Relaxed structures: CrHfAs2

In CrHfAs2, every Hf atom was replaced by Ti, Zr or Ta. Each began in the structure of CrHfAs2, and the atoms and the lattice relaxed within its symmetry.

CrHfAs2 (P-3m1), spin-polarized, relaxed in LDA (VASP):
{"group": "P-3m1", "cell": {"a": 3.636, "c": 5.96}, "sites": [["As", "2d", "1/3", "2/3", 0.2804], ["Cr", "1b", 0, 0, 0.5], ["Hf", "1a", 0, 0, 0]]}

CrHfAs2 (P-3m1), spin-polarized, relaxed in optPBE-vdW (VASP):
{"group": "P-3m1", "cell": {"a": 3.735, "c": 6.169}, "sites": [["As", "2d", "1/3", "2/3", 0.725], ["Cr", "1b", 0, 0, 0.5], ["Hf", "1a", 0, 0, 0]]}

CrHfAs2 (P-3m1), spin-polarized, relaxed in r2SCAN+rVV10 (our DFT code):
{"group": "P-3m1", "cell": {"a": 3.692, "c": 6.19}, "sites": [["As", "2d", "1/3", "2/3", 0.7284], ["Cr", "1b", 0, 0, 0.5], ["Hf", "1a", 0, 0, 0]]}

CrTiAs2 (P-3m1), spin-polarized, relaxed in r2SCAN (our DFT code):
{"group": "P-3m1", "cell": {"a": 3.627, "c": 5.998}, "sites": [["As", "2d", "1/3", "2/3", 0.2602], ["Cr", "1b", 0, 0, 0.5], ["Ti", "1a", 0, 0, 0]]}

CrTiAs2 (P-3m1), spin-polarized, relaxed in PBEsol (our DFT code):
{"group": "P-3m1", "cell": {"a": 3.584, "c": 5.825}, "sites": [["As", "2d", "1/3", "2/3", 0.2656], ["Cr", "1b", 0, 0, 0.5], ["Ti", "1a", 0, 0, 0]]}

CrTiAs2 (P-3m1), spin-polarized, relaxed in optPBE-vdW (VASP):
{"group": "P-3m1", "cell": {"a": 3.665, "c": 5.931}, "sites": [["As", "2d", "1/3", "2/3", 0.2634], ["Cr", "1b", 0, 0, 0.5], ["Ti", "1a", 0, 0, 0]]}

CrTiAs2 (P-3m1), spin-polarized, relaxed in r2SCAN+rVV10 (our DFT code):
{"group": "P-3m1", "cell": {"a": 3.613, "c": 5.98}, "sites": [["As", "2d", "1/3", "2/3", 0.2606], ["Cr", "1b", 0, 0, 0.5], ["Ti", "1a", 0, 0, 0]]}

CrTiAs2 (P-3m1), spin-polarized, relaxed in HSE06 (our DFT code):
{"group": "P-3m1", "cell": {"a": 3.604, "c": 6.084}, "sites": [["As", "2d", "1/3", "2/3", 0.2564], ["Cr", "1b", 0, 0, 0.5], ["Ti", "1a", 0, 0, 0]]}

CrZrAs2 (P-3m1), spin-polarized, relaxed in PBEsol (our DFT code):
{"group": "P-3m1", "cell": {"a": 3.66, "c": 6.138}, "sites": [["As", "2d", "1/3", "2/3", 0.2817], ["Cr", "1b", 0, 0, 0.5], ["Zr", "1a", 0, 0, 0]]}

CrZrAs2 (P-3m1), spin-polarized, relaxed in optPBE-vdW (VASP):
{"group": "P-3m1", "cell": {"a": 3.74, "c": 6.244}, "sites": [["As", "2d", "1/3", "2/3", 0.2785], ["Cr", "1b", 0, 0, 0.5], ["Zr", "1a", 0, 0, 0]]}

CrZrAs2 (P-3m1), spin-polarized, relaxed in r2SCAN+rVV10 (our DFT code):
{"group": "P-3m1", "cell": {"a": 3.705, "c": 6.248}, "sites": [["As", "2d", "1/3", "2/3", 0.7241], ["Cr", "1b", 0, 0, 0.5], ["Zr", "1a", 0, 0, 0]]}

CrZrAs2 (P-3m1), spin-polarized, relaxed in HSE06 (our DFT code):
{"group": "P-3m1", "cell": {"a": 3.707, "c": 6.304}, "sites": [["As", "2d", "1/3", "2/3", 0.7269], ["Cr", "1b", 0, 0, 0.5], ["Zr", "1a", 0, 0, 0]]}

CrTaAs2 (P-3m1), spin-polarized, relaxed in PBEsol (our DFT code):
{"group": "P-3m1", "cell": {"a": 3.575, "c": 5.964}, "sites": [["As", "2d", "1/3", "2/3", 0.7289], ["Cr", "1b", 0, 0, 0.5], ["Ta", "1a", 0, 0, 0]]}

CrTaAs2 (P-3m1), spin-polarized, relaxed in optPBE-vdW (VASP):
{"group": "P-3m1", "cell": {"a": 3.651, "c": 6.086}, "sites": [["As", "2d", "1/3", "2/3", 0.7326], ["Cr", "1b", 0, 0, 0.5], ["Ta", "1a", 0, 0, 0]]}

CrTaAs2 (P-3m1), spin-polarized, relaxed in r2SCAN+rVV10 (our DFT code):
{"group": "P-3m1", "cell": {"a": 3.6, "c": 6.125}, "sites": [["As", "2d", "1/3", "2/3", 0.2625], ["Cr", "1b", 0, 0, 0.5], ["Ta", "1a", 0, 0, 0]]}

CrTaAs2 (P-3m1), spin-polarized, relaxed in HSEsol (our DFT code):
{"group": "P-3m1", "cell": {"a": 3.554, "c": 6.19}, "sites": [["As", "2d", "1/3", "2/3", 0.7394], ["Cr", "1b", 0, 0, 0.5], ["Ta", "1a", 0, 0, 0]]}

CrTaAs2 (P-3m1), spin-polarized, relaxed in HSE06 (our DFT code):
{"group": "P-3m1", "cell": {"a": 3.585, "c": 6.267}, "sites": [["As", "2d", "1/3", "2/3", 0.7418], ["Cr", "1b", 0, 0, 0.5], ["Ta", "1a", 0, 0, 0]]}

CrTiAs2 (P-3m1), held on the lattice of CrHfAs2, spin-polarized, relaxed in r2SCAN (our DFT code):
{"group": "P-3m1", "cell": {"a": 3.708, "c": 6.21}, "sites": [["As", "2d", "1/3", "2/3", 0.7431], ["Cr", "1b", 0, 0, 0.5], ["Ti", "1a", 0, 0, 0]]}

CrTiAs2 (P-3m1), held on the lattice of CrHfAs2, spin-polarized, relaxed in PBEsol (our DFT code):
{"group": "P-3m1", "cell": {"a": 3.656, "c": 6.066}, "sites": [["As", "2d", "1/3", "2/3", 0.736], ["Cr", "1b", 0, 0, 0.5], ["Ti", "1a", 0, 0, 0]]}

CrTiAs2 (P-3m1), held on the lattice of CrHfAs2, spin-polarized, relaxed in optPBE-vdW (VASP):
{"group": "P-3m1", "cell": {"a": 3.736, "c": 6.169}, "sites": [["As", "2d", "1/3", "2/3", 0.2613], ["Cr", "1b", 0, 0, 0.5], ["Ti", "1a", 0, 0, 0]]}

CrTiAs2 (P-3m1), held on the lattice of CrHfAs2, spin-polarized, relaxed in r2SCAN+rVV10 (our DFT code):
{"group": "P-3m1", "cell": {"a": 3.693, "c": 6.187}, "sites": [["As", "2d", "1/3", "2/3", 0.2576], ["Cr", "1b", 0, 0, 0.5], ["Ti", "1a", 0, 0, 0]]}

CrTiAs2 (P-3m1), held on the lattice of CrHfAs2, spin-polarized, relaxed in HSE06 (our DFT code):
{"group": "P-3m1", "cell": {"a": 3.702, "c": 6.272}, "sites": [["As", "2d", "1/3", "2/3", 0.7482], ["Cr", "1b", 0, 0, 0.5], ["Ti", "1a", 0, 0, 0]]}
